Relaxed structures from a DFT study of these cases:
- an O vacancy with added 2 H near the interface of amorphous HfO2 on amorphous InGaZn4O7
- an O vacancy near the interface of amorphous HfO2 on amorphous InGaZn4O7

They can include metastable forms and reference structures, such as a clean host or a free molecule. Learned potentials proposed many of the starting structures, and made any amorphous part.

A periodic cell (Ga11H2Hf40In11O156Zn44, charge +2), relaxed in r2SCAN:
264
Lattice="11 0 0 0 11 0 0 0 26.5684" pbc="T T T"
O 4.417 8.605 0.075
O 10.965 7.127 0.545
O 2.968 6.467 0.618
In 1.505 2.527 0.853
O 6.782 8.986 0.899
O 9.721 9.506 0.883
Zn 0.145 10.812 1.041
Zn 7.311 7.114 1.073
O 6.158 5.554 1.308
Zn 2.859 8.38 1.343
O 1.868 9.978 1.4
Zn 5.854 1.796 1.458
O 1.313 4.496 1.454
O 5.151 10.976 1.52
In 7.991 10.533 1.57
O 10.846 1.59 2.01
Zn 4.396 5.99 1.951
Zn 3.31 0.046 2.172
Zn 10.173 7.944 2.168
O 7.758 1.456 2.289
O 2.6 1.84 2.502
Zn 5.546 9.18 2.469
O 5.314 3.263 2.577
O 8.856 4.107 2.605
Zn 6.878 4.325 2.665
O 8.411 7.264 2.732
Ga 9.274 2.348 2.75
O 4.243 7.839 2.796
Zn 1.453 5.218 3.193
O 3.417 5.483 3.639
O 0.081 6.532 3.65
O 7.028 9.984 3.588
Zn 0.937 1.824 3.721
In 3.688 3.221 3.77
O 10.202 9.186 3.93
In 8.997 5.684 4.015
O 3.938 10.572 4.048
O 1.67 3.546 4.401
Zn 8.165 8.65 4.356
Zn 5.741 0.191 4.453
O 9.893 1.848 4.506
Ga 3.651 7.173 4.482
O 7.052 4.838 4.59
O 2.153 8.361 4.574
Ga 0.361 7.976 4.781
Zn 10.043 10.918 4.813
O 1.199 0.305 5.134
O 4.986 2.053 5.06
Ga 2.667 10.047 5.201
Zn 6.343 3.335 5.481
O 8.149 7.177 5.583
O 4.962 7.431 5.735
Zn 0.986 4.709 5.847
O 9.97 4.92 5.75
Zn 6.417 6.136 5.985
Zn 9.498 3.034 6.085
O 8.919 10.366 6.294
O 2.211 6.066 6.464
O 5.957 10.833 6.462
O 0.002 7.961 6.584
Ga 1.115 1.387 6.663
Zn 4.633 1.315 6.807
O 7.724 2.39 6.782
O 0.409 3.041 6.885
O 5.327 4.556 6.864
Zn 5.224 8.981 6.896
O 3.149 9.497 6.934
Ga 7.653 0.461 7.031
In 9.382 6.514 7.116
O 2.79 1.185 7.418
Zn 3.683 5.336 7.462
Zn 10.275 9.542 7.555
Zn 1.918 7.667 7.657
O 0.04 0.396 7.8
O 7.609 5.545 7.993
In 6.568 3.677 8.412
O 5.183 2.082 8.535
Zn 0.723 4.14 8.531
O 6.185 8.412 8.521
Ga 2.54 10.533 8.47
O 10.637 5.697 8.591
O 7.628 0.231 8.863
O 2.619 4.199 8.909
O 9.344 8.212 8.934
O 1.269 9.188 8.886
O 3.458 7.036 8.987
Zn 3.281 2.388 9.206
Ga 0.143 1.078 9.513
O 10.59 2.837 9.534
O 4.115 10.448 9.5
Zn 5.737 0.553 9.573
In 6.623 6.504 9.555
Zn 4.532 8.525 9.8
O 1.933 0.887 9.876
In 7.655 9.349 9.95
O 5.322 4.891 10.003
Ga 9.964 6.67 9.958
O 7.327 3.099 10.428
H 10.458 3.229 10.414
O 9.997 0.094 10.504
In 3.263 5.55 10.464
Zn 8.14 1.328 10.641
In 0.078 9.211 10.652
O 8.438 6.097 10.85
O 6.315 7.943 11.036
O 3.923 2.214 11.123
O 0.354 7.134 11.064
O 6.723 10.99 11.227
Zn 5.527 3.395 11.373
In 3.325 0.086 11.51
Zn 8.443 4.275 11.537
H 10.227 4.128 11.618
O 9.02 8.945 11.577
O 4.09 9.092 11.766
O 1.983 4.7 12.024
O 1.512 9.964 12.012
Zn 2.451 2.812 12.224
O 3.9 6.525 12.256
Zn 2.463 8.235 12.328
Zn 9.301 10.713 12.413
O 8.939 1.626 12.543
Zn 8.323 7.378 12.502
Ga 5.206 7.823 12.623
Zn 10.463 2.859 12.653
Zn 0.521 5.913 12.656
O 0.985 1.758 12.99
Zn 6.268 10.965 13.121
O 5.131 3.972 13.2
O 4.301 0.499 13.384
O 8.173 4.171 13.466
O 6.655 7.018 13.5
Zn 3.443 5.08 13.57
O 9.783 6.55 13.696
O 1.515 7.329 13.673
Zn 0.998 10.855 13.783
Zn 6.466 5.082 13.945
O 10.21 9.94 13.931
O 6.58 1.73 14.024
Ga 8.24 2.411 14.231
O 2.954 3 14.213
O 7.165 9.65 14.268
O 10.748 3.951 14.441
Zn 10.783 8.121 14.36
O 4.557 8.293 14.538
Hf 4.812 2.293 14.728
O 2.186 9.735 14.941
Zn 4.092 10.255 14.911
Hf 1.171 2.65 15.045
Hf 9.279 5.204 15.224
O 9.413 1.413 15.298
O 3.044 5.703 15.398
Hf 2.602 7.685 15.426
Hf 8.778 10.274 15.432
Hf 6.564 7.833 15.529
O 7.309 5.833 15.616
O 1.031 0.841 15.658
O 8.201 3.57 16.024
O 8.51 8.257 16.05
O 4.693 0.766 16.125
O 5.087 3.793 16.05
O 0.693 7.77 16.129
O 7.526 0.434 16.529
O 10.322 9.867 16.66
O 1.891 3.341 16.774
O 5.353 6.622 16.917
Hf 1.36 10.259 16.945
O 9.809 5.911 16.989
O 5.872 9.147 16.954
O 2.98 8.816 17.138
Hf 3.401 4.706 17.168
Hf 8.775 1.98 17.297
Hf 6.643 4.705 17.359
Hf 10.196 7.894 17.508
Hf 5.86 0.122 17.677
O 10.258 3.443 18.045
O 2.017 0.7 18.122
Hf 4.521 7.962 18.177
O 10.26 0.942 18.289
O 7.326 2.982 18.316
O 2.989 6.317 18.311
Hf 0.951 2.298 18.52
O 4.939 4.359 18.497
O 7.726 5.862 18.675
O 0.526 9.213 18.665
O 7.592 0.446 18.942
O 8.809 8.675 18.88
O 4.79 9.916 18.986
Hf 9.588 5.08 19.147
O 0.161 6.617 19.107
O 5.158 1.549 19.204
O 2.351 3.862 19.154
Hf 9.364 10.607 19.608
O 5.652 7.422 19.811
Hf 4.227 3.294 20.084
Hf 1.8 5.687 20.085
Hf 7.694 7.691 20.262
Hf 7.25 2.06 20.354
O 8.677 3.666 20.409
O 0.67 2.043 20.502
Hf 1.186 8.924 20.491
Hf 4.425 0.042 20.574
O 2.461 10.429 20.635
O 10.963 4.669 20.739
O 2.729 7.574 20.651
O 9.02 1.164 20.849
O 8.987 6.4 20.915
O 10.895 10.418 21.047
O 5.922 3.486 21.102
O 3.402 1.754 21.187
O 3.534 4.977 21.199
O 8.37 9.538 21.249
O 6.229 0.549 21.419
Hf 10.055 2.776 21.583
Hf 4.718 7.402 21.671
Hf 1.634 0.849 21.895
O 4.759 9.474 21.865
O 10.987 7.979 22.019
O 6.746 7.992 22.131
O 1.399 5.911 22.311
Hf 10.196 5.92 22.479
O 5.746 5.91 22.626
O 7.834 2.557 22.657
Hf 6.65 10.037 22.692
O 1.684 3.137 22.886
Hf 9.955 9.894 22.873
O 10.852 1.167 22.967
Hf 6.534 4.098 22.994
O 1.564 9.719 22.993
Hf 2.889 4.594 23.123
O 10.296 3.97 23.22
O 8.273 5.501 23.437
O 3.596 7.36 23.356
Hf 1.558 7.686 23.455
O 8.322 10.906 23.536
O 4.606 3.49 23.622
O 2.442 0.95 23.794
O 8.88 8.278 23.755
Hf 7.131 7.103 24.085
O 5.736 0.62 24.221
Hf 0.497 2.477 24.533
O 10.962 6.735 24.468
O 6.108 8.922 24.474
Hf 7.752 1.511 24.642
O 2.447 5.691 24.796
O 10.773 9.725 24.782
Hf 4.085 1.883 24.864
Zn 9.122 4.166 24.917
O 7.181 3.583 24.976
Hf 1.856 10.427 25.027
O 9.534 2.108 25.128
O 5.629 6.114 25.23
O 2.138 8.405 25.281
Hf 3.932 7.141 25.435
O 2.385 2.95 25.544
Hf 9.863 8.118 25.647
O 10.965 4.133 25.742
O 3.679 0.037 25.788
O 8.197 7.029 25.897
O 0.834 0.911 26.048
Hf 5.574 10.191 26.044
O 7.298 0.383 26.294
Zn 5.912 4.403 26.269
O 5.106 2.614 26.396
Hf 1.099 5.658 26.381

A periodic cell (Ga11H2Hf40In11O156Zn44, charge +2), relaxed in r2SCAN:
264
Lattice="11 0 0 0 11 0 0 0 26.5684" pbc="T T T"
O 4.403 8.636 0.089
O 2.952 6.507 0.63
O 10.946 7.146 0.551
In 1.497 2.555 0.84
O 6.783 9.019 0.903
O 9.721 9.533 0.871
Zn 0.162 10.824 1.042
Zn 7.314 7.15 1.105
O 6.166 5.577 1.313
Zn 2.857 8.419 1.356
O 5.166 0.032 1.51
Zn 5.885 1.853 1.456
O 1.318 4.519 1.477
O 1.858 10.001 1.514
In 8.001 10.571 1.559
Zn 4.398 6.021 1.924
O 10.865 1.628 1.998
Zn 3.324 0.109 2.147
Zn 10.142 7.957 2.16
O 7.797 1.505 2.268
O 2.619 1.907 2.501
Zn 5.557 9.24 2.477
O 5.388 3.289 2.638
Ga 9.3 2.415 2.73
O 8.884 4.178 2.697
Zn 6.915 4.42 2.707
O 8.404 7.287 2.786
O 4.287 7.862 2.783
Zn 1.464 5.228 3.228
O 3.442 5.51 3.64
O 7.059 10.027 3.585
Zn 0.969 1.901 3.717
O 0.089 6.531 3.666
In 3.71 3.269 3.771
O 10.254 9.22 3.885
O 3.992 10.564 3.99
In 9.031 5.747 4.147
Zn 5.761 0.255 4.424
Zn 8.171 8.682 4.388
O 9.96 1.914 4.474
O 1.7 3.594 4.476
Ga 3.758 7.194 4.459
O 2.206 8.326 4.621
O 7.06 4.933 4.651
Ga 0.384 7.999 4.737
Zn 10.115 10.981 4.668
O 1.277 0.338 5.09
O 4.984 2.082 5.069
Ga 2.719 10.057 5.139
Zn 6.299 3.414 5.446
O 8.28 7.25 5.672
O 5.031 7.437 5.744
O 10.012 4.97 5.898
Zn 1.001 4.708 5.967
Zn 9.541 3.066 6.053
Zn 6.516 6.192 6.125
O 8.938 10.506 6.13
O 5.962 10.868 6.417
O 0.042 8.001 6.544
Ga 1.212 1.344 6.66
O 7.755 2.408 6.706
O 2.246 6.015 6.661
Zn 4.7 1.388 6.845
Zn 5.283 9.015 6.874
O 3.213 9.537 6.874
Ga 7.648 0.494 6.953
O 0.402 2.942 6.957
O 5.342 4.487 6.958
In 9.427 6.59 7.365
Zn 1.855 7.736 7.431
Zn 10.13 9.605 7.363
O 2.874 1.234 7.464
Zn 3.738 5.293 7.648
O 0.326 0.162 7.797
O 7.546 5.642 7.952
In 6.762 3.613 8.339
O 6.24 8.405 8.469
Ga 2.623 10.469 8.454
O 5.289 2.081 8.611
Zn 0.734 3.924 8.65
O 7.65 0.138 8.754
O 10.606 5.482 8.762
O 9.459 8.39 8.759
O 1.671 8.908 8.981
O 2.623 4.192 9.1
Zn 3.334 2.354 9.238
O 4.119 6.606 9.235
Ga 0.266 0.928 9.502
In 6.381 6.444 9.517
O 4.207 10.375 9.514
Zn 5.797 0.476 9.554
H 9.285 3.008 9.594
O 8.312 2.996 9.818
Zn 4.558 8.485 9.818
O 2.045 0.723 9.873
O 10.872 2.66 9.892
In 7.723 9.212 9.864
O 6.189 4.462 10.329
In 0.001 8.886 10.309
O 10.036 10.901 10.331
Zn 8.275 1.102 10.461
Ga 10.29 5.816 10.517
In 2.731 5.734 10.615
O 8.507 6.1 10.854
O 0.785 6.907 10.947
O 6.262 7.918 11.016
O 3.863 2.139 11.154
O 6.822 10.903 11.161
Zn 7.934 4.298 11.368
Zn 5.113 3.508 11.526
O 9.107 8.804 11.498
In 3.265 10.905 11.501
H 10.451 4.513 11.615
O 3.845 8.838 11.737
Zn 10.588 2.664 11.836
O 1.289 9.913 11.918
O 1.95 4.562 12.246
O 4.026 6.212 12.222
O 9.03 1.549 12.312
Zn 2.435 2.676 12.296
Zn 2.122 8.198 12.299
Zn 9.527 10.586 12.262
Zn 8.288 7.322 12.46
Ga 5.103 7.681 12.587
O 0.86 1.762 12.963
Zn 6.311 10.905 13.042
Zn 0.493 5.52 13.213
O 4.342 0.355 13.29
O 8.179 4.096 13.293
O 5.129 3.909 13.378
O 6.622 6.986 13.466
Zn 3.442 4.999 13.664
O 1.452 7.196 13.725
Zn 0.955 10.812 13.739
O 9.695 6.564 13.755
Ga 8.328 2.325 13.913
Zn 6.528 5.057 13.932
O 10.153 9.92 13.939
O 6.627 1.665 13.962
O 2.944 2.782 14.264
O 7.103 9.617 14.296
Zn 10.728 8.102 14.373
O 4.517 8.2 14.515
O 10.863 4.175 14.578
Hf 4.851 2.214 14.76
O 2.178 9.678 14.859
Zn 4.09 10.184 14.858
Hf 1.082 2.598 14.995
O 9.402 1.512 15.192
Hf 9.254 5.236 15.312
O 2.981 5.642 15.437
Hf 2.592 7.644 15.425
Hf 8.727 10.268 15.418
Hf 6.529 7.825 15.502
O 0.969 0.77 15.592
O 7.262 5.847 15.605
O 4.705 0.661 16.091
O 5.028 3.694 16.105
O 8.168 3.672 16.063
O 0.673 7.846 16.142
O 8.485 8.269 16.05
O 7.55 0.455 16.558
O 10.26 9.908 16.676
O 1.831 3.258 16.753
O 5.318 6.591 16.917
Hf 1.326 10.221 16.891
O 9.796 5.967 17.041
O 5.859 9.107 16.966
O 2.97 8.792 17.109
Hf 8.758 2.058 17.196
Hf 3.338 4.62 17.191
Hf 6.595 4.691 17.359
Hf 10.166 7.938 17.523
Hf 5.852 0.07 17.695
O 10.238 3.487 18.017
O 1.931 0.671 18.08
Hf 4.488 7.923 18.18
O 10.165 0.995 18.282
O 7.27 2.895 18.285
O 2.95 6.279 18.307
Hf 0.895 2.282 18.506
O 4.899 4.341 18.519
O 7.687 5.803 18.668
O 0.492 9.239 18.65
O 8.783 8.661 18.901
O 7.48 0.306 19.023
O 4.737 9.888 18.981
O 2.314 3.841 19.138
O 5.107 1.524 19.198
Hf 9.562 5.091 19.157
O 0.154 6.661 19.156
Hf 9.322 10.616 19.584
O 5.637 7.414 19.818
Hf 4.195 3.279 20.098
Hf 1.782 5.686 20.078
Hf 7.208 2.024 20.317
Hf 7.664 7.708 20.294
O 8.645 3.641 20.367
O 0.62 2.038 20.5
Hf 1.142 8.902 20.471
Hf 4.383 0.024 20.565
O 2.714 7.572 20.629
O 2.418 10.415 20.608
O 8.973 1.148 20.845
O 10.925 4.67 20.75
O 8.946 6.393 20.921
O 10.858 10.405 21.036
O 5.902 3.457 21.1
O 3.355 1.736 21.177
O 3.507 4.971 21.197
O 8.339 9.532 21.268
O 6.169 0.563 21.447
Hf 9.996 2.771 21.584
Hf 4.688 7.4 21.671
Hf 1.594 0.834 21.871
O 4.724 9.468 21.868
O 10.95 7.984 22.031
O 6.71 7.997 22.152
O 1.378 5.928 22.314
Hf 10.181 5.919 22.473
O 5.721 5.905 22.628
O 7.849 2.575 22.661
Hf 6.61 10.048 22.703
O 1.67 3.172 22.896
Hf 9.913 9.9 22.859
O 10.829 1.168 22.968
Hf 6.517 4.097 22.98
O 1.559 9.727 22.973
Hf 2.877 4.621 23.135
O 10.276 3.971 23.223
O 8.254 5.512 23.445
O 3.564 7.354 23.353
Hf 1.524 7.7 23.461
O 8.29 10.916 23.536
O 4.59 3.497 23.619
O 2.432 0.973 23.77
O 8.843 8.293 23.771
Hf 7.108 7.11 24.1
O 5.715 0.636 24.242
Hf 0.483 2.497 24.52
O 10.939 6.746 24.478
O 6.07 8.932 24.486
Hf 7.747 1.527 24.639
O 2.428 5.713 24.818
O 10.764 9.724 24.757
Hf 4.068 1.902 24.869
Zn 9.106 4.18 24.916
O 7.156 3.592 24.971
Hf 1.837 10.453 24.986
O 9.523 2.126 25.136
O 5.599 6.135 25.242
O 2.129 8.438 25.278
Hf 3.91 7.178 25.438
O 2.368 2.965 25.538
Hf 9.842 8.135 25.645
O 3.649 0.056 25.793
O 10.955 4.144 25.757
O 8.177 7.042 25.914
O 0.829 0.915 26.041
Hf 5.559 10.22 26.05
O 7.29 0.41 26.293
Zn 5.901 4.428 26.268
O 5.07 2.652 26.415
Hf 1.082 5.675 26.399

A periodic cell (Ga11H2Hf40In11O156Zn44, charge +2), relaxed in r2SCAN:
264
Lattice="11 0 0 0 11 0 0 0 26.5684" pbc="T T T"
O 4.4 8.599 0.111
O 10.971 7.102 0.545
O 2.963 6.456 0.635
In 1.51 2.477 0.857
O 6.797 8.959 0.877
O 9.731 9.481 0.87
Zn 0.181 10.76 1.044
Zn 7.329 7.083 1.07
O 6.173 5.522 1.318
Zn 5.881 1.764 1.424
Zn 2.841 8.354 1.36
O 1.325 4.448 1.467
O 5.154 10.948 1.542
O 1.843 9.923 1.589
In 8.004 10.505 1.553
Zn 4.406 5.967 1.933
O 10.87 1.542 2.029
Zn 3.326 0.005 2.214
Zn 10.191 7.921 2.16
O 7.78 1.408 2.329
Zn 5.566 9.132 2.443
O 2.624 1.81 2.509
O 5.368 3.207 2.591
O 8.889 4.061 2.628
Zn 6.912 4.298 2.661
O 8.438 7.222 2.734
Ga 9.301 2.301 2.766
O 4.266 7.799 2.807
Zn 1.476 5.151 3.209
O 3.44 5.43 3.634
O 7.055 9.923 3.576
Zn 0.976 1.766 3.726
O 0.111 6.465 3.666
In 3.722 3.183 3.759
O 10.245 9.126 3.935
In 9.034 5.645 4.028
O 3.978 10.526 4.084
Zn 5.791 0.175 4.396
O 1.705 3.476 4.446
Zn 8.197 8.597 4.35
O 9.937 1.797 4.525
Ga 3.694 7.118 4.472
O 7.089 4.801 4.601
O 2.192 8.296 4.641
Ga 0.392 7.91 4.784
Zn 10.095 10.862 4.802
O 5.022 2.003 5.045
O 1.241 0.256 5.16
Ga 2.708 9.995 5.226
Zn 6.375 3.285 5.451
O 8.209 7.131 5.596
O 5 7.345 5.736
O 9.998 4.866 5.78
Zn 0.998 4.632 5.874
Zn 6.477 6.076 6.021
Zn 9.531 2.987 6.079
O 8.961 10.303 6.278
O 6.014 10.795 6.425
O 2.212 5.987 6.481
O 0.033 7.879 6.596
Ga 1.157 1.348 6.68
Zn 4.662 1.255 6.774
O 7.763 2.348 6.78
Zn 5.356 8.944 6.763
O 5.335 4.468 6.855
Ga 7.705 0.419 7.001
O 0.426 2.989 6.991
O 3.237 9.44 6.956
In 9.414 6.453 7.158
O 2.834 1.107 7.438
Zn 3.713 5.288 7.445
Zn 10.315 9.482 7.533
Zn 1.968 7.638 7.586
O 0.04 0.359 7.785
O 7.597 5.503 7.968
In 6.569 3.625 8.392
O 6.338 8.34 8.384
O 5.232 1.98 8.515
Ga 2.617 10.453 8.498
Zn 0.807 4.117 8.613
O 10.507 5.486 8.706
O 7.692 0.196 8.829
O 1.303 9.137 8.843
O 2.68 4.14 8.92
O 3.475 6.934 8.902
O 9.43 8.128 8.953
Zn 3.346 2.34 9.218
Ga 0.232 0.966 9.499
H 9.891 3.005 9.549
Zn 4.626 8.374 9.507
Zn 5.731 0.465 9.579
In 6.677 6.45 9.581
O 4.137 10.252 9.629
O 2.012 0.815 9.882
O 10.773 2.752 9.864
In 7.682 9.299 9.894
O 5.346 4.867 10.023
Ga 9.99 6.59 10.049
O 7.435 3.138 10.375
In 3.307 5.518 10.471
O 10.103 10.984 10.495
Zn 8.1 1.306 10.578
In 0.102 9.115 10.605
O 8.395 6.135 10.894
O 6.067 7.994 10.891
O 4.045 2.155 11.078
O 0.387 7.07 11.145
O 6.802 10.953 11.153
Zn 5.588 3.376 11.384
In 3.37 0.06 11.571
Zn 8.486 4.318 11.6
O 8.976 8.907 11.55
H 10.251 4.338 11.778
O 2.135 4.67 12.036
O 1.648 9.796 11.951
Zn 10.572 2.737 12.093
O 3.768 6.86 12.122
Zn 2.235 8.018 12.279
O 8.977 1.608 12.384
Zn 2.654 2.743 12.36
Zn 9.343 10.67 12.364
Zn 8.321 7.424 12.608
Ga 5.196 7.965 12.641
O 4.685 9.74 12.6
O 0.976 1.821 12.936
Zn 0.468 5.64 12.907
Zn 6.33 10.808 13.037
O 5.081 4.055 13.148
O 6.591 7.04 13.44
O 3.651 0.928 13.499
O 8.129 4.126 13.493
Zn 3.401 5.151 13.607
O 6.476 1.665 13.806
O 9.668 6.605 13.773
O 1.446 7.17 13.775
Zn 1.058 10.906 13.772
O 10.251 9.957 13.897
Ga 8.193 2.326 14.014
Zn 6.434 5.098 13.966
O 2.891 3.236 14.33
O 7.224 9.597 14.26
Zn 10.778 8.113 14.387
O 10.877 4.232 14.454
Hf 4.737 2.269 14.692
O 4.543 8.21 14.705
Zn 4.06 10.27 14.653
O 2.176 9.711 14.904
Hf 1.101 2.72 14.997
O 9.357 1.502 15.188
Hf 9.262 5.218 15.288
O 3.094 5.754 15.442
Hf 8.788 10.295 15.412
Hf 2.603 7.71 15.476
O 1.008 0.871 15.609
O 7.272 5.87 15.59
Hf 6.536 7.838 15.557
O 4.741 0.709 16.026
O 5.061 3.783 16.033
O 8.176 3.666 16.11
O 8.512 8.297 16.078
O 0.674 7.869 16.175
O 7.532 0.459 16.498
O 10.293 9.942 16.661
O 1.803 3.35 16.781
Hf 1.339 10.286 16.91
O 9.797 5.967 17.037
O 5.396 6.609 16.994
O 5.905 9.131 17.007
Hf 3.367 4.666 17.15
O 2.944 8.828 17.191
Hf 8.73 2.037 17.255
Hf 6.607 4.719 17.36
Hf 10.16 7.95 17.513
Hf 5.851 0.103 17.655
O 10.223 3.487 18.039
O 1.973 0.725 18.094
Hf 4.504 7.957 18.198
O 10.199 0.999 18.278
O 7.269 2.934 18.319
O 2.973 6.289 18.303
Hf 0.906 2.318 18.509
O 4.9 4.321 18.489
O 7.7 5.835 18.692
O 0.438 9.303 18.673
O 7.546 0.386 18.945
O 8.773 8.683 18.897
O 4.766 9.914 18.979
O 5.122 1.529 19.197
O 2.321 3.848 19.168
Hf 9.569 5.106 19.16
O 0.173 6.688 19.165
Hf 9.361 10.615 19.577
O 5.637 7.423 19.83
Hf 4.199 3.277 20.079
Hf 1.8 5.692 20.072
Hf 7.219 2.031 20.324
Hf 7.671 7.705 20.282
O 8.648 3.654 20.395
O 0.631 2.039 20.506
Hf 1.142 8.892 20.461
Hf 4.39 0.026 20.562
O 2.727 7.578 20.628
O 2.423 10.407 20.591
O 10.936 4.674 20.746
O 8.987 1.144 20.843
O 8.964 6.405 20.924
O 5.901 3.455 21.102
O 10.876 10.404 21.055
O 3.362 1.734 21.176
O 3.537 4.99 21.188
O 8.352 9.534 21.266
O 6.194 0.539 21.422
Hf 10.01 2.762 21.58
Hf 4.694 7.393 21.674
Hf 1.6 0.819 21.859
O 4.721 9.465 21.873
O 10.957 7.981 22.034
O 6.717 7.993 22.149
O 1.391 5.924 22.307
Hf 10.193 5.903 22.465
O 5.732 5.899 22.643
O 7.838 2.544 22.67
Hf 6.604 10.04 22.704
O 1.691 3.18 22.917
Hf 9.902 9.883 22.853
O 10.84 1.157 22.968
Hf 6.526 4.082 22.978
O 1.604 9.707 22.966
Hf 2.902 4.627 23.121
O 10.285 3.952 23.222
O 8.259 5.487 23.429
O 3.567 7.318 23.357
Hf 1.531 7.69 23.456
O 4.601 3.483 23.627
O 8.287 10.89 23.557
O 2.425 0.965 23.767
O 8.845 8.268 23.771
Hf 7.112 7.084 24.086
O 5.715 0.599 24.229
Hf 0.494 2.476 24.519
O 10.953 6.716 24.468
O 6.058 8.898 24.49
Hf 7.745 1.511 24.646
O 10.781 9.679 24.74
O 2.446 5.675 24.826
Hf 4.065 1.878 24.855
Zn 9.111 4.162 24.91
O 7.168 3.576 24.973
Hf 1.844 10.425 24.967
O 9.526 2.092 25.132
O 5.609 6.112 25.254
O 2.142 8.415 25.28
Hf 3.916 7.146 25.442
O 2.37 2.92 25.565
Hf 9.858 8.089 25.633
O 10.95 4.116 25.749
O 3.652 0.021 25.785
O 8.201 6.982 25.894
Hf 5.55 10.18 26.046
O 0.83 0.865 26.05
O 7.258 0.403 26.32
Zn 5.897 4.391 26.26
O 5.087 2.603 26.396
Hf 1.097 5.62 26.396
